Relaxed structures from a DFT study of gaseous TiCl3(O2CH); name: trichloro(formato)titanium

They can include metastable forms and fragments. An ion may have rearranged or come apart. Learned potentials proposed many of the starting structures.

The cation of TiCl3(O2CH) (1 C, 3 Cl, 1 H, 2 O and 1 Ti atoms, charge +1, doublet), relaxed in ωB97X-D3(BJ):
8
pbc="F F F"
Ti 0.951 0.446 -0.709
Cl 0.426 -1.656 -1.095
Cl 0.596 1.681 -2.381
Cl 2.895 0.654 0.082
O -0.411 0.619 0.639
C -1.217 -0.269 1.031
O -1.291 -1.448 0.613
H -1.949 -0.027 1.82

The anion of TiCl3(O2CH) (1 C, 3 Cl, 1 H, 2 O and 1 Ti atoms, charge -1, doublet), relaxed in ωB97X-D3(BJ):
8
pbc="F F F"
Ti 0.722 0.197 -0.521
Cl 1.324 -1.762 -1.547
Cl 0.033 1.743 -2.066
Cl 2.679 1.05 0.341
O -0.115 0.152 1.379
C -1.223 -0.318 0.961
O -1.401 -0.549 -0.245
H -2.019 -0.513 1.699

The neutral form of TiCl2(O2CH) (1 C, 2 Cl, 1 H, 2 O and 1 Ti atoms, doublet), relaxed in ωB97X-D3(BJ):
7
pbc="F F F"
Ti -0.873 -0.119 0.54
Cl -1.379 -2.13 1.291
Cl -2.134 1.659 0.878
O 1.134 0.287 0.557
C 1.138 0.153 -0.703
O 0.05 -0.13 -1.288
H 2.064 0.28 -1.276

The cation of TiCl2(O2CH) (1 C, 2 Cl, 1 H, 2 O and 1 Ti atoms, charge +1, singlet), relaxed in ωB97X-D3(BJ):
7
pbc="F F F"
Ti -0.802 -0.086 0.493
Cl -1.44 -1.932 1.274
Cl -2.067 1.551 0.877
O 1.099 0.261 0.576
C 1.134 0.123 -0.696
O 0.015 -0.14 -1.259
H 2.062 0.222 -1.266

The anion of TiCl2(O2CH) (1 C, 2 Cl, 1 H, 2 O and 1 Ti atoms, charge -1, triplet), relaxed in ωB97X-D3(BJ):
7
pbc="F F F"
Ti -0.081 0.694 0.811
Cl -2.123 1.822 1.278
Cl 1.752 1.184 2.248
O 0.38 0.271 -1.314
C 0.115 -0.941 -1.103
O -0.243 -1.375 0.023
H 0.2 -1.655 -1.942
